Relaxed structures: Im-3m W(110) on Pnma Ca3SiO(001)

8 cells of W(110) on 1 of Ca3SiO(001), with [001] along [100]; the film is strained by +5.0% and +4.9% in the plane and −3.6% along its normal. The learned potential PET-MAD placed the film on the substrate, for up to three pairs of terminations. DFT then relaxed up to 6 Å on each side of the interface, with the rest of the substrate held and the rest of the film rigid, and the same atoms of each slab alone.

The interface (Ca42O14Si14W48), relaxed in r2SCAN+rVV10:
118
Lattice="6.6321 0 0 0 9.3745 0 0 0 50.4" pbc="T T F"
Ca 1.152 0.004 7.454
Ca 1.152 4.689 7.452
Ca 3.467 7.03 8.522
O 3.128 4.707 8.649
O 3.129 9.352 8.65
Ca 3.38 2.344 8.703
Si 0.096 2.345 8.823
Si 0.126 7.03 8.888
Ca 5.114 4.732 10.109
Ca 5.112 9.329 10.11
Ca 1.83 4.803 10.54
Ca 1.83 9.254 10.54
Ca 6.631 2.343 11.84
O 0.003 0.012 12.013
Si 3.334 2.347 11.993
O 0.004 4.675 12.013
Si 3.387 7.031 11.996
Ca 6.562 7.031 12.144
Ca 4.93 0.155 13.598
Ca 4.93 4.532 13.598
Ca 1.614 0.155 13.686
Ca 1.614 4.532 13.686
Ca 3.313 7.031 15.088
O 3.316 0 15.305
Si 6.616 2.344 15.302
O 3.316 4.687 15.305
Si 0.016 7.031 15.308
Ca 3.319 2.344 15.523
Ca 5.019 4.842 16.924
Ca 5.019 9.219 16.924
Ca 1.702 4.842 17.012
Ca 1.702 9.219 17.012
Ca 0.003 2.344 18.414
O 0 0 18.631
Si 3.3 2.344 18.634
O 0 4.687 18.631
Si 3.333 7.031 18.628
Ca 6.629 7.031 18.849
Ca 1.614 0.155 20.338
Ca 4.93 0.155 20.25
Ca 1.614 4.532 20.338
Ca 4.93 4.532 20.25
Ca 3.313 7.031 21.74
O 3.316 0 21.957
Si 6.616 2.344 21.954
O 3.316 4.687 21.957
Si 0.016 7.031 21.96
Ca 3.319 2.344 22.175
Ca 5.019 4.842 23.576
Ca 5.019 9.219 23.576
Ca 1.702 4.842 23.664
Ca 1.702 9.219 23.664
Ca 0.036 2.345 25.155
Si 3.259 2.345 25.199
Si 3.304 7.032 25.215
O 6.609 4.707 25.268
O 6.609 9.356 25.268
Ca 6.628 7.032 25.45
Ca 4.707 0.083 26.767
Ca 4.707 4.607 26.767
Ca 1.518 0.045 27.2
Ca 1.518 4.648 27.2
Si 6.431 2.347 28.359
Si 6.48 7.035 28.497
O 3.357 0.022 28.568
O 3.357 4.672 28.568
Ca 3.033 7.034 29.107
Ca 2.979 2.347 29.176
Ca 5.32 0.032 29.771
Ca 5.32 4.664 29.771
W 3.333 0.016 32.332
W 1.655 2.358 32.313
W 5.072 2.357 32.279
W 3.333 4.699 32.332
W 1.66 7.045 32.299
W 5.084 7.044 32.267
W 0.112 0.014 32.397
W 0.112 4.702 32.397
W 1.732 0.012 34.401
W 5.016 0.013 34.39
W 0.053 2.358 34.41
W 3.371 2.358 34.383
W 1.732 4.704 34.401
W 5.016 4.703 34.39
W 0.054 7.045 34.404
W 3.372 7.045 34.378
W 1.71 2.358 36.548
W 1.711 7.045 36.548
W 5.023 7.045 36.549
W 0.054 0.014 36.561
W 3.379 0.014 36.563
W 5.023 2.358 36.551
W 0.054 4.703 36.561
W 3.379 4.703 36.563
W 1.713 0.015 38.7
W 5.029 0.015 38.7
W 0.055 2.358 38.7
W 3.371 2.358 38.7
W 1.713 4.702 38.7
W 5.029 4.702 38.7
W 0.055 7.045 38.7
W 3.371 7.045 38.7
W 0.057 0.011 40.867
W 3.373 0.011 40.867
W 1.715 2.355 40.867
W 5.031 2.355 40.867
W 0.057 4.699 40.867
W 3.373 4.699 40.867
W 1.715 7.042 40.867
W 5.031 7.042 40.867
W 1.719 0.008 42.916
W 5.035 0.008 42.916
W 0.06 2.351 42.916
W 3.377 2.351 42.916
W 1.719 4.695 42.916
W 5.035 4.695 42.916
W 0.06 7.039 42.916
W 3.377 7.039 42.916

The strained slab of Im-3m W(110) alone (W48), relaxed in r2SCAN+rVV10:
48
Lattice="6.6321 0 0 0 9.3745 0 0 0 24" pbc="T T F"
W 0.02 0.021 6.723
W 3.336 0.021 6.723
W 1.678 2.365 6.723
W 4.994 2.365 6.723
W 0.02 4.709 6.723
W 3.336 4.709 6.723
W 1.678 7.052 6.723
W 4.994 7.052 6.723
W 1.677 0.021 8.767
W 4.993 0.021 8.767
W 0.019 2.364 8.767
W 3.335 2.364 8.767
W 1.677 4.708 8.767
W 4.993 4.708 8.767
W 0.019 7.051 8.767
W 3.335 7.051 8.767
W 0.018 0.021 10.934
W 3.334 0.021 10.934
W 1.676 2.365 10.934
W 4.992 2.365 10.934
W 0.018 4.708 10.934
W 3.334 4.708 10.934
W 1.676 7.052 10.934
W 4.992 7.052 10.934
W 1.676 0.022 13.075
W 4.992 0.022 13.075
W 0.018 2.365 13.075
W 3.334 2.365 13.075
W 1.676 4.709 13.075
W 4.992 4.709 13.075
W 0.018 7.052 13.075
W 3.334 7.052 13.075
W 0.02 0.018 15.242
W 3.336 0.018 15.242
W 1.678 2.362 15.242
W 4.994 2.362 15.242
W 0.02 4.706 15.242
W 3.336 4.706 15.242
W 1.678 7.049 15.242
W 4.994 7.049 15.242
W 1.682 0.015 17.292
W 4.998 0.015 17.292
W 0.024 2.358 17.292
W 3.34 2.358 17.292
W 1.682 4.702 17.292
W 4.998 4.702 17.292
W 0.024 7.045 17.292
W 3.34 7.045 17.292

The interface (Ca42O14Si14W48), relaxed in r2SCAN+rVV10:
118
Lattice="6.6321 0 0 0 9.3745 0 0 0 50.4" pbc="T T F"
Ca 5.509 0.002 7.43
Ca 5.507 4.69 7.428
Ca 3.151 7.032 8.476
O 3.513 4.712 8.62
O 3.512 9.352 8.621
Ca 3.257 2.344 8.668
Si 6.549 2.344 8.812
Si 6.537 7.031 8.87
Ca 1.56 4.731 10.142
Ca 1.562 9.33 10.144
Ca 4.836 4.816 10.484
Ca 4.836 9.242 10.484
Ca 0.013 2.344 11.827
O 6.618 0.011 12.006
Si 3.271 2.345 11.98
O 6.618 4.675 12.007
Si 3.259 7.034 11.989
Ca 0.081 7.031 12.138
Ca 4.93 0.155 13.591
Ca 4.93 4.532 13.591
Ca 1.614 0.155 13.678
Ca 1.614 4.532 13.678
Ca 3.313 7.031 15.08
O 3.316 0 15.297
Si 6.616 2.344 15.294
O 3.316 4.687 15.297
Si 0.016 7.031 15.3
Ca 3.319 2.344 15.515
Ca 5.019 4.842 16.916
Ca 5.019 9.219 16.916
Ca 1.702 4.842 17.004
Ca 1.702 9.219 17.004
Ca 0.003 2.344 18.406
O 0 0 18.623
Si 3.3 2.344 18.626
O 0 4.687 18.623
Si 3.333 7.031 18.62
Ca 6.629 7.031 18.841
Ca 4.93 0.155 20.242
Ca 4.93 4.532 20.242
Ca 1.614 0.155 20.33
Ca 1.614 4.532 20.33
Ca 3.313 7.031 21.732
O 3.316 0 21.949
Si 6.616 2.344 21.946
O 3.316 4.687 21.949
Si 0.016 7.031 21.952
Ca 3.319 2.344 22.167
Ca 5.019 4.842 23.568
Ca 5.019 9.219 23.568
Ca 1.702 4.842 23.656
Ca 1.702 9.219 23.656
Si 3.372 2.342 25.198
Ca 6.593 2.343 25.15
Si 3.367 7.031 25.216
O 0.037 4.705 25.258
O 0.037 9.355 25.258
Ca 6.623 7.03 25.439
Ca 1.901 0.08 26.801
Ca 1.901 4.605 26.801
Ca 5.086 0.038 27.166
Ca 5.086 4.646 27.166
Si 0.187 2.341 28.349
Si 0.154 7.028 28.474
O 3.265 0.017 28.58
O 3.265 4.665 28.581
Ca 3.603 7.028 29.121
Ca 3.655 2.341 29.187
Ca 1.291 0.024 29.788
Ca 1.291 4.657 29.788
W 1.541 2.334 32.308
W 4.955 2.332 32.341
W 1.53 7.021 32.295
W 4.951 7.019 32.329
W 3.279 4.674 32.359
W 6.502 4.676 32.425
W 3.279 9.366 32.359
W 6.502 9.363 32.425
W 3.24 2.333 34.41
W 6.558 2.332 34.438
W 1.596 4.678 34.418
W 4.88 4.678 34.429
W 3.239 7.02 34.406
W 6.558 7.019 34.433
W 1.596 9.362 34.418
W 4.88 9.361 34.429
W 1.587 2.332 36.579
W 4.901 2.332 36.576
W 3.232 4.677 36.59
W 6.557 4.677 36.588
W 1.587 7.02 36.577
W 4.9 7.019 36.575
W 3.232 9.362 36.59
W 6.557 9.362 36.588
W 3.24 2.332 38.728
W 6.556 2.332 38.728
W 1.582 4.676 38.728
W 4.898 4.676 38.728
W 3.24 7.019 38.728
W 6.556 7.019 38.728
W 1.582 9.363 38.728
W 4.898 9.363 38.728
W 1.584 2.329 40.894
W 4.9 2.329 40.894
W 3.242 4.673 40.894
W 6.559 4.673 40.894
W 1.584 7.016 40.894
W 4.9 7.016 40.894
W 3.242 9.36 40.894
W 6.559 9.36 40.894
W 3.246 2.325 42.944
W 6.562 2.325 42.944
W 1.588 4.669 42.944
W 4.904 4.669 42.944
W 3.246 7.013 42.944
W 6.562 7.013 42.944
W 1.588 9.356 42.944
W 4.904 9.356 42.944

The interface (Ca42O14Si14W48), relaxed in r2SCAN+rVV10:
118
Lattice="6.6321 0 0 0 9.3745 0 0 0 50.4" pbc="T T F"
Ca 5.651 0.018 7.426
Ca 1.009 4.676 7.439
Ca 3.315 7.035 8.503
O 3.01 4.701 8.604
O 3.633 9.357 8.595
Ca 3.313 2.338 8.661
Si 0.01 2.345 8.825
Si 0.014 7.04 8.866
Ca 5.03 4.746 10.122
Ca 1.641 9.314 10.176
Ca 1.762 4.786 10.507
Ca 4.912 9.264 10.466
Ca 0.006 2.345 11.832
O 0.01 0.011 12.011
Si 3.304 2.343 11.972
O 6.614 4.675 12.007
Si 3.326 7.037 11.977
Ca 0.006 7.029 12.145
Ca 4.93 0.155 13.589
Ca 4.93 4.532 13.589
Ca 1.614 0.155 13.677
Ca 1.614 4.532 13.677
Ca 3.313 7.031 15.079
O 3.316 0 15.296
Si 6.616 2.344 15.293
O 3.316 4.687 15.296
Si 0.016 7.031 15.299
Ca 3.319 2.344 15.514
Ca 5.019 4.842 16.915
Ca 5.019 9.219 16.915
Ca 1.702 4.842 17.003
Ca 1.702 9.219 17.003
Ca 0.003 2.344 18.404
O 0 0 18.622
Si 3.3 2.344 18.625
O 0 4.687 18.622
Si 3.333 7.031 18.619
Ca 6.629 7.031 18.84
Ca 4.93 0.155 20.241
Ca 4.93 4.532 20.241
Ca 1.614 0.155 20.329
Ca 1.614 4.532 20.329
Ca 3.313 7.031 21.73
O 3.316 0 21.948
Si 6.616 2.344 21.945
O 3.316 4.687 21.948
Si 0.016 7.031 21.951
Ca 3.319 2.344 22.166
Ca 5.019 4.842 23.567
Ca 5.019 9.219 23.567
Ca 1.702 4.842 23.655
Ca 1.702 9.219 23.655
Ca 0.005 2.347 25.152
Si 3.322 2.342 25.206
O 0.01 4.709 25.238
Si 3.338 7.037 25.217
O 0.011 9.357 25.24
Ca 0 7.032 25.43
Ca 1.786 0.078 26.803
Ca 4.84 4.618 26.772
Ca 4.955 0.043 27.162
Ca 1.678 4.657 27.21
Si -0.001 2.348 28.346
Si 0.004 7.042 28.444
O 3.097 0.022 28.598
O 3.556 4.68 28.594
Ca 3.34 7.048 29.104
Ca 3.341 2.343 29.157
Ca 1.074 0.027 29.781
Ca 5.567 4.679 29.772
W 3.362 0.03 32.332
W 1.677 2.371 32.317
W 5.077 2.371 32.313
W 3.381 4.713 32.336
W 1.674 7.06 32.31
W 5.082 7.058 32.302
W 0.131 4.716 32.447
W 6.627 0.029 32.461
W 1.737 0.028 34.419
W 4.997 0.027 34.43
W 0.061 2.374 34.439
W 3.377 2.372 34.404
W 1.753 4.717 34.429
W 5.021 4.717 34.414
W 0.06 7.058 34.435
W 3.378 7.059 34.399
W 0.058 0.029 36.588
W 3.367 0.028 36.591
W 1.72 2.373 36.576
W 5.034 2.373 36.576
W 0.065 4.717 36.587
W 3.388 4.717 36.59
W 1.721 7.06 36.575
W 5.034 7.059 36.575
W 1.72 0.029 38.728
W 5.035 0.029 38.728
W 0.061 2.373 38.728
W 3.377 2.373 38.728
W 1.72 4.716 38.728
W 5.035 4.716 38.728
W 0.061 7.06 38.728
W 3.377 7.06 38.728
W 0.064 0.026 40.894
W 3.379 0.026 40.894
W 1.722 2.37 40.894
W 5.037 2.37 40.894
W 0.064 4.713 40.894
W 3.379 4.713 40.894
W 1.722 7.057 40.894
W 5.037 7.057 40.894
W 1.725 0.022 42.944
W 5.041 0.022 42.944
W 0.067 2.366 42.944
W 3.383 2.366 42.944
W 1.725 4.709 42.944
W 5.041 4.709 42.944
W 0.067 7.053 42.944
W 3.383 7.053 42.944
